Relaxed surfaces of ZrGeO4 (I41/amd)

Miller indices refer to the conventional cell with roughly a = 6.7 Å, c = 6.3 Å. A slab's termination, or an adsorbate's site, needn't be the most stable one. Unless it was free, the lattice is the bulk crystal's, which may come from another functional.

A (100) slab (8 Ge, 32 O and 8 Zr atoms), relaxed in r2SCAN:
48
Lattice="6.2755 0 0 0 6.7123 0 0 0 27.5844" pbc="T T F"
O 0.635 1.678 7.556
O 5.64 5.034 7.556
O 4.253 0.454 8.633
Ge 5.539 1.678 8.621
O 4.253 2.902 8.633
O 2.023 3.81 8.633
Ge 0.736 5.034 8.621
O 2.023 6.258 8.633
Zr 2.304 1.678 8.821
Zr 3.971 5.034 8.821
O 0.356 1.678 10.037
O 5.92 5.034 10.037
O 2.688 1.678 10.863
O 3.588 5.034 10.863
O 5.116 0.415 12.117
Zr 0.761 1.678 12.108
Ge 3.917 1.678 12.118
O 5.116 2.941 12.117
O 1.159 3.772 12.117
Ge 2.358 5.034 12.118
Zr 5.515 5.034 12.108
O 1.159 6.297 12.117
O 2.718 1.678 13.373
O 3.557 5.034 13.373
O 0.42 1.678 14.211
O 5.856 5.034 14.211
O 4.297 0.415 15.468
Zr 2.377 1.678 15.477
Ge 5.496 1.678 15.467
O 4.297 2.941 15.468
O 1.978 3.772 15.468
Ge 0.78 5.034 15.467
Zr 3.899 5.034 15.477
O 1.978 6.297 15.468
O 0.45 1.678 16.722
O 5.825 5.034 16.722
O 2.782 1.678 17.548
O 3.493 5.034 17.548
Zr 0.833 1.678 18.763
Zr 5.442 5.034 18.763
O 5.16 0.454 18.952
Ge 3.874 1.678 18.964
O 5.16 2.902 18.952
O 1.115 3.81 18.952
Ge 2.401 5.034 18.964
O 1.115 6.258 18.952
O 2.502 1.678 20.028
O 3.773 5.034 20.028

A (310) slab (10 Ge, 40 O and 10 Zr atoms), relaxed in r2SCAN:
60
Lattice="6.2755 0 0 -3.1377 10.613 0 0 0 26.9386" pbc="T T F"
O 2.432 9.934 7.554
O 2.242 0.364 8.054
Ge -2.369 10.102 8.525
O 3.711 6.41 8.607
Zr 0.758 9.968 8.781
O -1.255 8.774 9.021
O 1.078 7.963 9.189
Ge 2.365 6.796 9.621
O 2.463 3.296 9.717
Zr -0.903 6.874 9.809
O 2.83 10.532 9.902
O 1.07 5.673 10.038
O -1.144 4.8 10.321
O 3.56 0.102 10.679
Ge 3.842 3.656 10.71
Zr 0.802 3.737 10.911
O 3.443 7.25 10.963
O 5.12 2.481 11.08
O 1.131 1.728 11.569
O -0.476 7.545 11.732
Ge 2.35 0.523 11.89
Zr 5.513 0.532 11.856
O 2.784 4.143 12.05
O -1.982 9.928 12.288
O 1.949 9.144 12.499
O 0.444 4.402 12.829
Ge 0.763 7.94 12.907
Zr 3.861 7.954 12.921
O 3.573 0.939 13.054
O 1.959 6.751 13.331
O 4.317 5.985 13.608
O 5.84 1.184 13.885
Ge -0.763 4.796 14.031
Zr 2.414 4.782 14.018
O -0.444 8.334 14.11
O 4.327 3.592 14.44
O 1.982 2.807 14.651
O 3.492 8.593 14.889
Ge 0.788 1.6 15.048
Zr 3.901 1.591 15.082
O 0.476 5.191 15.207
O 2.007 0.395 15.37
O 1.155 10.255 15.858
O 2.832 5.485 15.975
Zr -0.802 8.999 16.027
Ge 2.433 9.08 16.228
O -0.422 2.021 16.26
O 1.144 7.935 16.618
O -1.07 7.062 16.901
O 3.446 2.203 17.036
Zr 0.903 5.862 17.13
O -2.463 9.44 17.221
Ge 3.91 5.94 17.318
O -1.078 4.773 17.749
O 1.255 3.961 17.918
Zr -0.758 2.768 18.158
O 2.565 6.326 18.331
Ge 2.369 2.634 18.413
O 0.895 1.759 18.885
O 3.844 2.801 19.385
